Relaxed crystal structures

Hg2Ge2As3P (C2), relaxed in HSE06:
{"group": "C2", "cell": {"a": 12.668, "b": 5.923, "c": 5.899, "beta": 117.14}, "sites": [["Hg", "4c", 0.1205, 0, 0.8565], ["Ge", "4c", 0.1233, 0.5132, 0.3771], ["As", "2a", 0, 0.2852, 0], ["As", "4c", 0.2488, 0.7633, 0.2739], ["P", "2b", 0, 0.7249, 0.5]]}

Cd2Si2Sb3P (C2), relaxed in HSE06:
{"group": "C2", "cell": {"a": 12.979, "b": 6.229, "c": 6.132, "beta": 116.66}, "sites": [["Cd", "4c", 0.1163, 0, 0.8467], ["Si", "4c", 0.1178, 0.5395, 0.3862], ["Sb", "2a", 0, 0.3113, 0], ["Sb", "4c", 0.2504, 0.7774, 0.2788], ["P", "2b", 0, 0.7316, 0.5]]}
